Relaxed structures: P3221 SiO2(01-11) on Cmcm InBr(010)

3 cells of SiO2(01-11) on 5 of InBr(010), with [1-101] along [201]; the film is strained by +4.1% and −1.9% in the plane and +0.1% along its normal. The learned potential PET-MAD placed the film on the substrate, for up to three pairs of terminations. DFT then relaxed up to 6 Å on each side of the interface, with the rest of the substrate held and the rest of the film rigid, and the same atoms of each slab alone.

The interface (40 Br, 40 In, 108 O and 54 Si atoms), relaxed in r2SCAN+rVV10:
242
Lattice="-8.9983 4.5398 0 -4.4992 -9.0797 0 0 0 57.6" pbc="T T F"
In -8.997 -5.678 7.01
In -4.498 -5.678 7.01
In -8.997 -1.138 7.01
In -4.498 -1.138 7.01
In -8.997 3.402 7.01
Br -6.749 -7.938 7.598
Br -11.248 -3.398 7.598
Br -6.749 -3.398 7.598
Br -2.25 -3.398 7.598
Br -6.749 1.142 7.598
Br -8.998 -5.668 10.001
Br -4.499 -5.668 10.001
Br -8.998 -1.128 10.001
Br -4.499 -1.128 10.001
Br -8.998 3.412 10.001
In -6.748 -7.942 10.581
In -11.247 -3.402 10.581
In -6.748 -3.402 10.581
In -2.249 -3.402 10.581
In -6.748 1.138 10.581
In -6.749 -5.675 13.153
In -11.248 -1.135 13.153
In -6.749 -1.135 13.153
In -2.25 -1.135 13.153
In -6.749 3.405 13.153
Br -4.499 -7.945 13.747
Br -8.998 -3.405 13.747
Br -4.499 -3.405 13.747
Br -8.998 1.135 13.747
Br -4.499 1.135 13.747
Br -6.749 -5.675 16.138
Br -11.248 -1.135 16.138
Br -6.749 -1.135 16.138
Br -2.25 -1.135 16.138
Br -6.749 3.405 16.138
In -4.499 -7.945 16.732
In -8.998 -3.405 16.732
In -4.499 -3.405 16.732
In -8.998 1.135 16.732
In -4.499 1.135 16.732
In -8.998 -5.675 19.261
In -4.499 -5.675 19.261
In -8.998 -1.135 19.261
In -4.499 -1.135 19.261
In -8.998 3.405 19.261
Br -11.248 -3.405 19.855
Br -6.749 -3.405 19.855
Br -2.25 -3.405 19.855
Br -6.749 1.135 19.855
Br -2.25 1.135 19.855
Br -8.998 -5.675 22.246
Br -4.499 -5.675 22.246
Br -8.998 -1.135 22.246
Br -4.499 -1.135 22.246
Br -8.998 3.405 22.246
In -11.248 -3.405 22.84
In -6.749 -3.405 22.84
In -2.25 -3.405 22.84
In -6.749 1.135 22.84
In -2.25 1.135 22.84
In -6.615 -5.686 25.332
In -2.365 -1.135 25.335
In -6.808 -0.931 25.344
In -11.412 -1.071 25.429
Br -8.867 1.292 25.699
Br -4.421 -3.526 25.944
Br -4.704 0.97 25.988
Br -4.59 -7.579 26.121
In -6.78 3.323 26.153
Br -2.109 -0.986 28.148
Br -7.385 -5.086 28.177
Br -7.31 -1.277 28.541
Br -10.886 -0.127 28.722
Br -7.375 2.594 28.918
In -3.531 -2.592 29.661
In -6.223 -3.456 29.838
In -4.277 1.327 29.976
Br -4.982 -7.415 30.057
In -10.311 -3.25 30.116
In -8.7 0.438 30.079
O -2.374 -2.104 31.314
O -8.123 -6.301 31.392
O -9.569 -1.582 31.397
Si -5.013 -7.918 32.224
Si -6.578 -3.445 32.376
O -10.246 -5.169 32.491
O -2.767 -5.229 32.54
O -12.519 -3.926 32.536
O -4.252 -0.636 32.48
Si -8.117 1.074 32.471
Si -2.688 -1.168 32.562
O -1.707 0.156 32.59
Si -8.668 -5.62 32.701
O -6.567 0.631 32.715
O -5.076 -3.962 32.762
Si -10.178 -1.042 32.776
O -6.604 -1.913 32.904
O -8.138 2.632 32.868
O -5.125 -6.526 33.02
O -7.797 -4.261 33.052
Si -11.701 -5.162 33.188
Si -5.682 -0.626 33.237
Si -4.201 -5.216 33.283
O -9.291 0.272 33.258
O -8.623 -6.55 34.035
O -10.109 -2.066 34.033
O -2.521 -1.935 33.981
O -11.512 -5.015 34.78
O -5.444 -0.497 34.823
O -3.941 -5.081 34.861
Si -8.359 -6.538 35.626
Si -9.847 -2.019 35.631
Si -2.333 -1.985 35.584
O -4.54 -8.297 35.835
O -6.028 -3.773 35.833
O -7.532 0.766 35.831
O -6.855 -7.048 35.941
O -8.337 -2.509 35.944
O -9.844 2.024 35.935
Si -11.992 -4.187 36.084
Si -4.477 -4.186 36.088
Si -5.981 0.353 36.089
O -8.408 -5.047 36.235
O -3.514 -2.888 36.239
O -9.904 -0.522 36.229
O -2.399 -0.508 36.223
O -11.007 -2.92 36.318
O -5.022 1.643 36.314
Si -6.003 -8.279 36.532
Si -7.494 -3.748 36.53
Si -9.001 0.787 36.528
O -11.895 -5.142 37.378
O -4.397 -5.142 37.378
O -5.896 -0.602 37.378
O -5.766 -8.139 38.126
O -7.265 -3.599 38.126
O -8.765 0.941 38.126
Si -11.66 -5.126 38.976
Si -4.161 -5.126 38.976
Si -5.661 -0.586 38.976
O -7.845 -6.899 39.158
O -9.345 -2.359 39.158
O -1.846 -2.359 39.158
O -10.151 -5.618 39.289
O -11.651 -1.078 39.289
O -4.152 -1.078 39.289
Si -6.292 -7.316 39.409
Si -7.792 -2.776 39.409
Si -9.292 1.764 39.409
O -11.732 -3.622 39.551
O -4.234 -3.622 39.551
O -5.734 0.918 39.551
O -5.322 -6.033 39.653
O -6.822 -1.493 39.653
O -8.322 3.046 39.653
Si -10.809 -2.329 39.854
Si -3.311 -2.329 39.854
Si -4.81 2.211 39.854
O -7.716 -3.736 40.702
O -9.216 0.804 40.702
O -1.717 0.804 40.702
O -9.085 -6.733 41.45
O -10.585 -2.193 41.45
O -3.086 -2.193 41.45
Si -5.981 -8.26 42.3
Si -7.481 -3.72 42.3
Si -8.98 0.82 42.3
O -11.165 -5.493 42.482
O -3.666 -5.493 42.482
O -5.166 -0.954 42.482
O -4.473 -8.753 42.613
O -5.972 -4.213 42.613
O -7.472 0.327 42.613
Si -9.612 -5.911 42.733
Si -11.112 -1.371 42.733
Si -3.613 -1.371 42.733
O -6.054 -6.756 42.875
O -7.553 -2.217 42.875
O -9.053 2.323 42.875
O -8.642 -4.628 42.977
O -10.142 -0.088 42.977
O -2.643 -0.088 42.977
Si -5.131 -5.463 43.178
Si -6.63 -0.923 43.178
Si -8.13 3.617 43.178
O -11.036 -2.33 44.026
O -3.537 -2.33 44.026
O -5.037 2.209 44.026
O -4.906 -5.327 44.774
O -6.406 -0.788 44.774
O -7.906 3.752 44.774
Si -10.756 -2.321 45.614
Si -3.257 -2.321 45.614
Si -4.757 2.219 45.614
O -5.46 -8.558 45.686
O -6.96 -4.019 45.686
O -8.459 0.521 45.686
O -7.77 -7.394 45.877
O -9.27 -2.854 45.877
O -1.771 -2.854 45.877
Si -12.951 -4.487 46.026
Si -5.452 -4.487 46.026
Si -6.952 0.052 46.026
O -9.303 -5.373 46.217
O -10.803 -0.833 46.217
O -3.304 -0.833 46.217
O -11.915 -3.233 46.396
O -4.416 -3.233 46.396
O -5.916 1.307 46.396
Si -8.383 -4.053 46.482
Si -9.882 0.487 46.482
Si -2.384 0.487 46.482
O -5.496 -5.465 47.297
O -6.996 -0.925 47.297
O -8.495 3.615 47.297
O -8.044 -3.888 48.031
O -9.544 0.652 48.031
O -2.045 0.652 48.031
O -10.138 -2.603 48.829
O -2.64 -2.603 48.829
O -4.139 1.937 48.829
O -3.587 -6.046 48.925
Si -5.155 -5.57 48.868
O -5.087 -1.506 48.925
Si -6.655 -1.03 48.868
O -6.587 3.034 48.925
Si -8.155 3.51 48.868
Si -11.668 -2.764 49.002
Si -4.169 -2.764 49.002
Si -5.669 1.776 49.002
O -12.485 -4.042 49.44
O -4.987 -4.042 49.44
Si -8.66 -3.268 49.442
O -6.486 0.498 49.44
Si -10.16 1.272 49.442
Si -2.661 1.272 49.442
O -6.187 -6.468 49.656
O -7.687 -1.928 49.656
O -9.186 2.612 49.656
O -8.921 -4.237 50.593
O -10.421 0.303 50.593
O -2.922 0.303 50.593

The strained slab of P3221 SiO2(01-11) alone (108 O and 54 Si atoms), relaxed in r2SCAN+rVV10:
162
Lattice="-8.9983 4.5398 0 -4.4992 -9.0797 0 0 0 32" pbc="T T F"
O -7.604 -4.645 6.58
O -1.891 -1.814 6.63
O -9.11 -0.093 6.591
O -6.566 -1.99 7.343
O -7.934 2.596 7.298
O -2.728 -5.016 7.462
O -10.186 -4.926 7.452
Si -6.736 -3.571 7.534
O -4.24 -0.567 7.485
Si -8.251 1.017 7.501
O -5.21 -4.065 7.647
Si -2.676 -1.107 7.736
O -6.716 0.521 7.667
Si -8.615 -5.018 7.839
Si -10.149 -0.392 7.848
O -12.637 -3.992 7.857
Si -11.666 -5.277 8.011
Si -5.749 -0.733 8.001
Si -4.136 -5.076 8.259
O -4.965 -6.479 8.361
O -1.851 0.282 8.38
Si -4.983 -8.052 8.572
O -8.454 -6.365 8.741
O -7.857 -3.846 8.74
O -9.379 0.809 8.715
O -9.923 -1.735 8.778
O -2.859 -2.009 9.121
O -5.727 -0.793 9.639
O -11.55 -5.395 9.655
O -3.772 -4.713 9.78
O -4.61 -8.391 10.423
Si -8.342 -6.547 10.356
Si -9.858 -1.946 10.387
O -6.82 -7.028 10.73
O -6.065 -3.767 10.716
Si -2.474 -1.979 10.658
O -7.571 0.782 10.717
Si -11.94 -4.344 10.811
O -11.083 -2.981 10.795
Si -6.043 0.242 10.839
O -4.986 1.5 10.847
O -8.455 -2.515 10.922
Si -4.507 -4.046 11.041
O -9.955 2.095 10.99
O -8.443 -5.123 11.131
O -9.988 -0.519 11.139
O -2.506 -0.464 11.223
Si -6.078 -8.279 11.391
Si -7.555 -3.77 11.37
Si -9.06 0.803 11.37
O -3.63 -2.764 11.484
O -11.892 -5.128 12.214
O -4.393 -5.128 12.214
O -5.893 -0.588 12.214
O -5.762 -8.125 12.962
O -7.262 -3.585 12.962
O -8.762 0.955 12.962
Si -11.656 -5.113 13.812
Si -4.158 -5.113 13.812
Si -5.657 -0.573 13.812
O -7.842 -6.886 13.994
O -9.341 -2.346 13.994
O -1.843 -2.346 13.994
O -10.148 -5.605 14.125
O -11.648 -1.065 14.125
O -4.149 -1.065 14.125
Si -6.289 -7.303 14.245
Si -7.789 -2.763 14.245
Si -9.288 1.777 14.245
O -11.729 -3.609 14.387
O -4.23 -3.609 14.387
O -5.73 0.931 14.387
O -5.319 -6.02 14.489
O -6.819 -1.48 14.489
O -8.318 3.06 14.489
Si -10.806 -2.315 14.69
Si -3.307 -2.315 14.69
Si -4.807 2.225 14.69
O -7.713 -3.723 15.538
O -9.212 0.817 15.538
O -1.714 0.817 15.538
O -9.082 -6.72 16.286
O -10.582 -2.18 16.286
O -3.083 -2.18 16.286
Si -5.978 -8.247 17.136
Si -7.477 -3.707 17.136
Si -8.977 0.833 17.136
O -11.162 -5.48 17.319
O -3.663 -5.48 17.319
O -5.163 -0.94 17.319
O -4.469 -8.739 17.449
O -5.969 -4.199 17.449
O -7.469 0.341 17.449
Si -9.609 -5.897 17.569
Si -11.108 -1.357 17.569
Si -3.61 -1.357 17.569
O -6.05 -6.743 17.711
O -7.55 -2.203 17.711
O -9.05 2.337 17.711
O -8.638 -4.614 17.813
O -10.138 -0.074 17.813
O -2.64 -0.074 17.813
Si -5.127 -5.449 18.014
Si -6.627 -0.91 18.014
Si -8.127 3.63 18.014
O -11.032 -2.317 18.862
O -3.534 -2.317 18.862
O -5.034 2.223 18.862
O -4.903 -5.314 19.61
O -6.403 -0.774 19.61
O -7.902 3.766 19.61
O -5.456 -8.545 20.522
O -6.956 -4.005 20.522
Si -10.752 -2.308 20.45
Si -3.254 -2.308 20.45
O -8.456 0.535 20.522
Si -4.753 2.232 20.45
O -7.767 -7.381 20.713
O -9.267 -2.841 20.713
O -1.768 -2.841 20.713
Si -12.947 -4.474 20.862
Si -5.449 -4.474 20.862
Si -6.949 0.066 20.862
O -9.299 -5.359 21.053
O -10.799 -0.819 21.053
O -3.301 -0.819 21.053
O -11.911 -3.22 21.232
O -4.413 -3.22 21.232
O -5.912 1.32 21.232
Si -8.379 -4.039 21.318
Si -9.879 0.501 21.318
Si -2.38 0.501 21.318
O -5.492 -5.452 22.133
O -6.992 -0.912 22.133
O -8.492 3.628 22.133
O -8.041 -3.875 22.866
O -9.541 0.665 22.866
O -2.042 0.665 22.866
Si -5.152 -5.556 23.704
O -10.135 -2.59 23.665
O -2.636 -2.59 23.665
Si -6.652 -1.016 23.704
O -4.136 1.95 23.665
Si -8.151 3.523 23.704
O -3.584 -6.033 23.761
Si -11.664 -2.75 23.838
Si -4.166 -2.75 23.838
O -5.084 -1.493 23.761
Si -5.665 1.79 23.838
O -6.583 3.047 23.761
O -12.482 -4.028 24.276
O -4.983 -4.028 24.276
Si -8.656 -3.255 24.278
O -6.483 0.512 24.276
Si -10.156 1.285 24.278
Si -2.658 1.285 24.278
O -6.183 -6.454 24.492
O -7.683 -1.914 24.492
O -9.183 2.626 24.492
O -8.917 -4.223 25.429
O -10.417 0.316 25.429
O -2.919 0.316 25.429
